Relaxed structures from a DFT study of Co on Ge's site at the 90° Shockley partial in Ge (Fd-3m)

They can include metastable forms and reference structures, such as a clean host or a free molecule. Learned potentials proposed many of the starting structures, and made any amorphous part.

The defect in the dipole's cell (CoGe575, net moment 1 μB), relaxed in r2SCAN:
576
Lattice="19.6782 -19.7375 0.0104 21.9969 19.7375 -0.0297 0 0 16.0607" pbc="T T T"
Ge 20.503 -16.855 0.023
Ge 22.785 -16.016 0.017
Ge 15.727 -13.575 0.018
Ge 22.696 -13.557 0.01
Ge 18.047 -12.743 0.017
Ge 24.976 -12.689 0.004
Ge 11.01 -10.301 0.018
Ge 18.019 -10.273 0.01
Ge 24.952 -10.245 -0.002
Ge 20.342 -9.452 0.005
Ge 20.376 -6.988 0.004
Ge 15.734 -6.159 0.001
Ge 22.702 -6.163 -0.003
Ge 29.591 -6.176 -0.005
Ge 8.614 -6.146 0.011
Ge 36.293 -3.768 0.006
Ge 8.529 -3.668 0
Ge 15.837 -3.688 0
Ge 22.814 -3.7 -0.004
Ge 3.826 -2.879 0.026
Ge 18.211 -2.877 -0.003
Ge 18.53 -0.424 0.004
Ge 38.256 -0.44 0.011
Ge 35.902 0.346 -0.007
Ge 1.123 0.415 0.044
Ge 35.502 2.809 0.015
Ge 7.673 2.919 -0.004
Ge 21.158 2.871 -0.005
Ge 14.36 3.022 0.012
Ge 30.64 3.559 0.035
Ge 23.507 3.699 -0.006
Ge 37.812 3.693 0.002
Ge 16.662 3.769 -0.002
Ge 30.662 6.071 0.017
Ge 16.721 6.207 0.001
Ge 23.613 6.161 -0.005
Ge 33.003 6.929 -0.004
Ge 19.028 7.009 -0.006
Ge 25.956 6.968 -0.002
Ge 25.985 9.439 -0.003
Ge 19.046 9.457 0
Ge 14.453 10.267 0.017
Ge 21.35 10.283 -0.007
Ge 28.319 10.253 0.01
Ge 14.421 12.705 0.05
Ge 21.312 12.741 -0.005
Ge 28.292 12.734 -0.002
Ge 16.706 13.53 -0.002
Ge 23.618 13.563 -0.007
Ge 23.519 16.023 -0.005
Ge 18.875 16.838 0.003
Ge 31.919 -2.78 0.054
Ge 3.491 -0.414 0.089
Ge 7.95 0.449 0.074
Ge 13.927 0.644 0.271
Co 32.585 -0.576 0.688
Ge 11.606 0.651 1.303
Ge 11.043 3.004 1.839
Ge 12.199 -6.085 1.944
Ge 12.235 -3.578 1.875
Ge 34.663 -0.575 1.934
Ge 28.97 -0.491 1.926
Ge 24.364 0.402 1.923
Ge 8.717 7.072 1.933
Ge 17.04 -16.854 2.031
Ge 19.336 -16.015 2.03
Ge 19.234 -13.557 2.021
Ge 26.125 -13.524 1.997
Ge 14.513 -12.789 2.025
Ge 21.537 -12.731 2.015
Ge 14.507 -10.294 2.013
Ge 21.504 -10.273 2.009
Ge 28.378 -10.241 1.975
Ge 16.844 -9.46 2.02
Ge 30.69 -9.484 1.993
Ge 9.841 -9.441 2.027
Ge 23.808 -9.438 2.007
Ge 30.681 -7.06 1.994
Ge 16.879 -6.981 2.02
Ge 23.84 -6.986 2.002
Ge 9.845 -6.93 2.014
Ge 19.224 -6.167 2.013
Ge 26.153 -6.169 1.991
Ge 5.033 -3.691 2.038
Ge 19.333 -3.7 2.015
Ge 26.254 -3.717 1.987
Ge 35.196 -2.964 2.041
Ge 21.684 -2.873 2
Ge 28.577 -2.93 2.009
Ge 7.355 -2.828 2.045
Ge 14.68 -2.816 1.984
Ge 21.985 -0.42 1.981
Ge 17.496 0.426 2.033
Ge 39.356 0.419 2.003
Ge 4.264 2.887 2.018
Ge 17.721 2.884 2.009
Ge 24.669 2.856 1.986
Ge 27.065 3.634 1.98
Ge 34.2 3.551 2.015
Ge 20.044 3.706 2.004
Ge 6.509 3.77 1.98
Ge 13.273 3.901 1.993
Ge 27.134 6.118 1.992
Ge 34.172 6.064 2.003
Ge 20.147 6.164 2.002
Ge 13.299 6.307 2.004
Ge 29.498 6.908 2.035
Ge 15.607 7.042 2.008
Ge 22.468 6.994 2
Ge 29.512 9.417 2.015
Ge 15.607 9.472 2.018
Ge 22.5 9.456 2.002
Ge 17.902 10.286 2.005
Ge 24.822 10.277 2.001
Ge 17.86 12.73 2.007
Ge 24.795 12.745 2.003
Ge 20.149 13.558 2.004
Ge 27.116 13.577 2.005
Ge 20.045 16.008 2.001
Ge 22.325 16.847 1.999
Ge 22.008 19.31 2.01
Ge 32.943 -6.204 2.062
Ge 32.908 -3.744 2.1
Ge 15.181 -0.383 2.081
Ge 4.667 0.435 2.094
Ge 31.787 2.71 2.076
Ge 7.082 -0.356 2.199
Ge 31.342 0.235 2.464
Ge 11.741 -0.355 3.607
Ge 11.131 -2.765 3.91
Ge 27.751 0.358 3.889
Ge 35.814 0.378 3.901
Ge 9.887 3.856 3.86
Ge 9.873 6.281 3.917
Ge 20.51 -16.851 4.038
Ge 22.789 -16.01 4.035
Ge 15.736 -13.575 4.029
Ge 22.69 -13.559 4.024
Ge 18.054 -12.744 4.028
Ge 24.978 -12.727 4.015
Ge 11.008 -10.304 4.032
Ge 18.027 -10.278 4.022
Ge 24.94 -10.283 4.011
Ge 20.348 -9.456 4.018
Ge 27.233 -9.463 3.992
Ge 13.337 -9.429 4.012
Ge 20.383 -6.994 4.014
Ge 27.237 -7.036 4.001
Ge 13.353 -6.924 3.987
Ge 29.547 -6.303 4.005
Ge 22.704 -6.163 4.008
Ge 8.683 -6.058 4.032
Ge 15.716 -6.13 4.026
Ge 29.576 -3.898 4.015
Ge 36.324 -3.769 4.048
Ge 22.815 -3.705 4
Ge 15.792 -3.647 4.031
Ge 8.67 -3.535 4.025
Ge 3.798 -2.888 4.035
Ge 18.187 -2.861 4.023
Ge 25.142 -2.885 3.989
Ge 3.471 -0.423 4.042
Ge 25.41 -0.433 3.951
Ge 38.205 -0.433 3.975
Ge 1.142 0.423 4.022
Ge 20.883 0.416 4.021
Ge 28.191 2.796 4.017
Ge 35.505 2.841 4.006
Ge 14.295 2.911 3.976
Ge 21.17 2.871 4.006
Ge 7.621 3.018 4.014
Ge 16.607 3.715 4.011
Ge 23.521 3.696 3.993
Ge 37.822 3.696 4.004
Ge 16.698 6.17 4.012
Ge 23.625 6.164 4
Ge 33.003 6.924 4.017
Ge 19.009 6.986 4.007
Ge 25.971 6.974 3.995
Ge 12.16 7.077 4.007
Ge 19.036 9.438 4.007
Ge 12.151 9.498 4.012
Ge 26.004 9.455 4.002
Ge 14.455 10.276 4.019
Ge 21.34 10.271 4.01
Ge 28.343 10.288 4.011
Ge 14.431 12.71 4.039
Ge 21.304 12.728 4.01
Ge 28.339 12.787 4.006
Ge 16.715 13.53 4.024
Ge 23.607 13.553 4.007
Ge 23.5 16.011 4.005
Ge 18.894 16.848 4.009
Ge 18.508 -0.408 4.079
Ge 14.037 0.447 4.06
Ge 30.642 3.523 4.117
Ge 30.66 6.048 4.064
Ge 31.801 -2.994 4.183
Ge 8.047 0.628 4.302
Ge 31.253 -0.657 4.798
Ge 10.358 0.64 5.342
Ge 28.922 -0.645 5.763
Ge 10.923 2.983 5.869
Ge 17.023 -16.86 6.048
Ge 19.324 -16.026 6.046
Ge 19.226 -13.566 6.04
Ge 26.122 -13.511 6.037
Ge 14.557 -12.739 6.035
Ge 21.53 -12.741 6.034
Ge 14.53 -10.261 6.018
Ge 21.494 -10.284 6.029
Ge 28.385 -10.257 5.995
Ge 23.797 -9.457 6.018
Ge 30.685 -9.459 6.03
Ge 9.839 -9.447 6.04
Ge 16.863 -9.445 6.027
Ge 16.894 -6.975 6.021
Ge 23.818 -7.009 6.018
Ge 30.682 -7.038 6.036
Ge 9.844 -6.94 6.036
Ge 19.237 -6.164 6.02
Ge 26.123 -6.205 6.009
Ge 12.193 -6.091 6.011
Ge 26.185 -3.769 6.009
Ge 5.015 -3.712 6.032
Ge 19.349 -3.703 6.016
Ge 12.222 -3.587 5.985
Ge 28.487 -3.025 5.996
Ge 21.699 -2.872 6.009
Ge 35.179 -2.919 6.041
Ge 7.317 -2.824 6.022
Ge 22.008 -0.421 6.013
Ge 34.925 -0.447 5.997
Ge 24.352 0.416 5.981
Ge 39.365 0.414 5.978
Ge 4.268 2.899 6.032
Ge 17.707 2.877 6.021
Ge 24.648 2.871 6.007
Ge 13.233 3.745 5.992
Ge 20.04 3.699 6.011
Ge 27.023 3.674 6.001
Ge 34.32 3.67 6.041
Ge 6.519 3.792 6.043
Ge 27.117 6.145 6.011
Ge 34.234 6.145 6.023
Ge 13.267 6.192 5.999
Ge 20.144 6.16 6.013
Ge 29.474 6.942 6.039
Ge 8.732 7.047 5.953
Ge 15.571 7.002 6.015
Ge 22.47 6.982 6.009
Ge 15.588 9.447 6.025
Ge 22.499 9.445 6.013
Ge 29.503 9.438 6.022
Ge 17.895 10.25 6.016
Ge 24.822 10.263 6.011
Ge 17.866 12.692 6.016
Ge 24.789 12.731 6.011
Ge 20.147 13.556 6.016
Ge 27.108 13.558 6.013
Ge 20.054 16.013 6.018
Ge 22.337 16.851 6.016
Ge 22.045 19.319 6.003
Ge 32.981 -6.263 6.076
Ge 32.962 -3.843 6.134
Ge 14.635 -2.814 6.065
Ge 6.8 -0.385 6.132
Ge 4.495 0.43 6.076
Ge 17.325 0.432 6.088
Ge 32.002 2.791 6.139
Ge 14.898 -0.345 6.198
Ge 32.65 0.39 6.47
Ge 10.226 -0.389 7.622
Ge 27.931 0.344 7.843
Ge 10.852 -2.803 7.918
Ge 25.515 -0.433 7.948
Ge 9.889 3.841 7.91
Ge 22.785 -16.018 8.05
Ge 22.695 -13.56 8.042
Ge 18.054 -12.736 8.049
Ge 24.974 -12.693 8.036
Ge 18.022 -10.269 8.041
Ge 24.947 -10.251 8.03
Ge 13.346 -9.454 8.027
Ge 20.344 -9.449 8.036
Ge 27.249 -9.433 8.003
Ge 13.379 -6.965 8.002
Ge 20.376 -6.986 8.034
Ge 27.27 -6.993 8.016
Ge 15.734 -6.158 8.031
Ge 22.7 -6.163 8.027
Ge 29.577 -6.192 8.037
Ge 8.612 -6.146 8.042
Ge 36.326 -3.797 8.021
Ge 8.527 -3.668 8.031
Ge 15.838 -3.687 8.029
Ge 22.806 -3.701 8.025
Ge 29.613 -3.747 8.043
Ge 18.212 -2.876 8.024
Ge 25.137 -2.878 8.013
Ge 18.532 -0.423 8.028
Ge 38.347 -0.436 8.016
Ge 20.871 0.418 8.002
Ge 36.045 0.379 7.978
Ge 28.209 2.81 7.978
Ge 7.672 2.917 8.026
Ge 21.158 2.871 8.021
Ge 14.36 3.022 8.041
Ge 23.507 3.698 8.016
Ge 37.829 3.706 8.04
Ge 16.662 3.772 8.025
Ge 30.652 6.084 8.04
Ge 16.72 6.211 8.025
Ge 23.613 6.161 8.021
Ge 9.865 6.263 7.961
Ge 33 6.933 8.026
Ge 12.164 7.037 8.002
Ge 19.028 7.007 8.023
Ge 25.955 6.968 8.022
Ge 25.984 9.439 8.024
Ge 12.159 9.458 8.008
Ge 19.047 9.455 8.027
Ge 28.319 10.25 8.035
Ge 14.459 10.254 8.043
Ge 21.351 10.281 8.022
Ge 21.313 12.738 8.024
Ge 28.291 12.732 8.026
Ge 16.722 13.507 8.017
Ge 23.619 13.562 8.022
Ge 23.52 16.023 8.025
Ge 18.897 16.834 8.026
Ge 20.504 -16.856 8.056
Ge 15.736 -13.565 8.05
Ge 11.009 -10.298 8.05
Ge 3.827 -2.88 8.056
Ge 3.493 -0.416 8.124
Ge 1.128 0.414 8.083
Ge 7.946 0.448 8.107
Ge 35.527 2.819 8.052
Ge 30.622 3.583 8.061
Ge 14.436 12.685 8.074
Ge 31.924 -2.984 8.17
Ge 13.929 0.643 8.301
Ge 32.499 -0.65 8.724
Ge 11.608 0.65 9.333
Ge 34.791 -0.638 9.799
Ge 12.236 -3.577 9.906
Ge 11.044 3.002 9.869
Ge 26.123 -13.528 10.028
Ge 21.535 -12.733 10.047
Ge 14.502 -10.3 10.044
Ge 21.501 -10.275 10.041
Ge 28.376 -10.251 10.006
Ge 30.689 -9.497 10.023
Ge 23.804 -9.44 10.038
Ge 30.682 -7.079 10.028
Ge 23.833 -6.988 10.034
Ge 9.845 -6.929 10.045
Ge 19.22 -6.169 10.044
Ge 26.142 -6.17 10.023
Ge 12.199 -6.084 9.975
Ge 19.328 -3.701 10.045
Ge 26.235 -3.717 10.023
Ge 35.222 -3.029 10.048
Ge 21.676 -2.874 10.03
Ge 14.682 -2.815 10.015
Ge 28.796 -0.452 9.969
Ge 21.966 -0.419 10.011
Ge 24.334 0.407 9.956
Ge 17.723 2.887 10.038
Ge 24.657 2.86 10.015
Ge 34.169 3.523 10.043
Ge 27.049 3.645 10.009
Ge 20.047 3.706 10.034
Ge 6.507 3.767 10.012
Ge 13.274 3.899 10.023
Ge 34.159 6.047 10.03
Ge 27.128 6.126 10.021
Ge 20.148 6.164 10.033
Ge 13.3 6.304 10.034
Ge 15.61 7.038 10.038
Ge 22.47 6.992 10.03
Ge 8.715 7.065 9.964
Ge 29.509 9.421 10.044
Ge 15.612 9.465 10.049
Ge 22.499 9.455 10.033
Ge 17.906 10.28 10.036
Ge 24.822 10.275 10.032
Ge 17.866 12.722 10.038
Ge 24.793 12.744 10.034
Ge 20.152 13.555 10.035
Ge 27.115 13.574 10.035
Ge 20.051 16.006 10.033
Ge 22.329 16.846 10.032
Ge 17.043 -16.858 10.068
Ge 19.337 -16.018 10.065
Ge 19.232 -13.56 10.054
Ge 14.503 -12.798 10.055
Ge 16.84 -9.464 10.051
Ge 9.839 -9.44 10.059
Ge 16.876 -6.984 10.051
Ge 32.971 -6.288 10.116
Ge 5.031 -3.692 10.071
Ge 28.546 -2.915 10.055
Ge 7.353 -2.829 10.078
Ge 15.185 -0.382 10.111
Ge 4.661 0.432 10.132
Ge 17.502 0.427 10.061
Ge 39.357 0.415 10.052
Ge 31.705 2.763 10.137
Ge 4.262 2.885 10.051
Ge 29.491 6.915 10.064
Ge 22.009 19.307 10.053
Ge 32.955 -3.869 10.172
Ge 7.078 -0.357 10.233
Ge 31.086 0.356 10.409
Ge 11.745 -0.356 11.637
Ge 11.132 -2.765 11.941
Ge 35.724 0.333 11.919
Ge 27.656 0.382 11.947
Ge 9.888 3.853 11.891
Ge 9.873 6.277 11.948
Ge 24.975 -12.73 12.045
Ge 24.937 -10.286 12.041
Ge 20.341 -9.462 12.048
Ge 27.229 -9.468 12.02
Ge 13.334 -9.433 12.042
Ge 20.376 -6.999 12.045
Ge 27.232 -7.041 12.028
Ge 13.352 -6.926 12.018
Ge 29.541 -6.309 12.028
Ge 22.695 -6.167 12.04
Ge 29.569 -3.904 12.037
Ge 22.8 -3.709 12.033
Ge 25.121 -2.885 12.024
Ge 25.347 -0.428 12
Ge 38.148 -0.444 11.999
Ge 35.475 2.808 12.03
Ge 14.297 2.911 12.007
Ge 21.17 2.872 12.039
Ge 7.622 3.016 12.045
Ge 16.61 3.715 12.043
Ge 23.52 3.696 12.029
Ge 37.798 3.676 12.032
Ge 16.7 6.17 12.045
Ge 23.625 6.164 12.033
Ge 32.995 6.915 12.047
Ge 19.01 6.987 12.04
Ge 25.971 6.974 12.031
Ge 12.161 7.071 12.038
Ge 19.035 9.44 12.043
Ge 12.154 9.49 12.042
Ge 26.003 9.455 12.035
Ge 21.34 10.271 12.043
Ge 28.343 10.287 12.045
Ge 21.302 12.729 12.045
Ge 28.339 12.787 12.039
Ge 23.606 13.552 12.041
Ge 23.497 16.011 12.042
Ge 18.897 16.847 12.04
Ge 20.508 -16.854 12.072
Ge 22.788 -16.013 12.067
Ge 15.721 -13.592 12.058
Ge 22.688 -13.561 12.055
Ge 18.043 -12.755 12.058
Ge 11.006 -10.31 12.061
Ge 18.019 -10.287 12.053
Ge 8.683 -6.058 12.063
Ge 15.714 -6.131 12.056
Ge 36.334 -3.779 12.08
Ge 15.792 -3.648 12.062
Ge 8.67 -3.535 12.056
Ge 3.796 -2.89 12.07
Ge 18.187 -2.862 12.055
Ge 3.462 -0.425 12.083
Ge 18.509 -0.407 12.112
Ge 1.127 0.419 12.069
Ge 14.041 0.448 12.09
Ge 20.884 0.416 12.061
Ge 28.159 2.812 12.052
Ge 30.643 6.07 12.107
Ge 14.465 10.247 12.064
Ge 14.448 12.67 12.094
Ge 16.719 13.52 12.055
Ge 31.8 -3.014 12.18
Ge 30.599 3.563 12.174
Ge 8.049 0.627 12.333
Ge 31.236 -0.655 12.678
Ge 10.361 0.64 13.372
Ge 28.923 -0.649 13.737
Ge 10.924 2.982 13.9
Ge 14.52 -10.276 14.048
Ge 28.384 -10.257 14.023
Ge 23.794 -9.46 14.048
Ge 23.815 -7.012 14.047
Ge 26.119 -6.205 14.035
Ge 12.193 -6.092 14.041
Ge 26.18 -3.77 14.033
Ge 19.345 -3.706 14.049
Ge 12.223 -3.588 14.015
Ge 28.48 -3.024 14.015
Ge 21.694 -2.875 14.046
Ge 34.808 -0.485 14.036
Ge 24.343 0.417 14.045
Ge 39.295 0.399 14.023
Ge 24.644 2.871 14.048
Ge 13.234 3.745 14.024
Ge 20.041 3.699 14.045
Ge 34.212 6.11 14.05
Ge 13.268 6.192 14.031
Ge 20.145 6.161 14.046
Ge 8.732 7.046 13.982
Ge 22.47 6.983 14.043
Ge 22.499 9.446 14.046
Ge 24.822 10.263 14.045
Ge 24.789 12.731 14.044
Ge 27.108 13.557 14.045
Ge 22.002 19.316 14.043
Ge 17.008 -16.869 14.076
Ge 19.313 -16.034 14.075
Ge 19.219 -13.573 14.069
Ge 26.122 -13.51 14.067
Ge 14.538 -12.762 14.064
Ge 21.524 -12.746 14.064
Ge 21.49 -10.288 14.059
Ge 16.855 -9.455 14.057
Ge 30.684 -9.465 14.056
Ge 9.839 -9.449 14.07
Ge 16.889 -6.982 14.052
Ge 30.679 -7.042 14.058
Ge 9.845 -6.941 14.066
Ge 32.973 -6.266 14.104
Ge 19.232 -6.169 14.052
Ge 5.015 -3.713 14.064
Ge 35.16 -2.934 14.057
Ge 7.317 -2.824 14.053
Ge 14.635 -2.814 14.096
Ge 22.002 -0.422 14.062
Ge 4.499 0.431 14.106
Ge 17.326 0.431 14.122
Ge 4.269 2.899 14.063
Ge 17.709 2.877 14.054
Ge 34.276 3.621 14.066
Ge 27.019 3.674 14.051
Ge 6.52 3.792 14.073
Ge 27.116 6.146 14.051
Ge 29.471 6.948 14.085
Ge 15.574 6.996 14.054
Ge 15.591 9.438 14.071
Ge 29.501 9.441 14.062
Ge 17.892 10.257 14.053
Ge 17.859 12.702 14.059
Ge 20.141 13.559 14.052
Ge 20.045 16.017 14.057
Ge 22.328 16.851 14.052
Ge 32.933 -3.841 14.161
Ge 6.803 -0.385 14.163
Ge 14.899 -0.345 14.23
Ge 31.95 2.721 14.157
Ge 32.487 0.256 14.523
Ge 10.229 -0.389 15.651
Ge 10.853 -2.803 15.947
Ge 28.016 0.322 15.877
Ge 9.89 3.843 15.94
Ge 27.255 -9.423 16.03
Ge 13.379 -6.967 16.032
Ge 27.28 -6.979 16.04
Ge 29.659 -3.72 16.043
Ge 25.148 -2.877 16.043
Ge 25.566 -0.435 15.986
Ge 20.867 0.418 16.044
Ge 28.228 2.796 16.015
Ge 9.865 6.266 15.992
Ge 12.163 7.04 16.033
Ge 12.157 9.463 16.039
Ge 13.346 -9.457 16.057
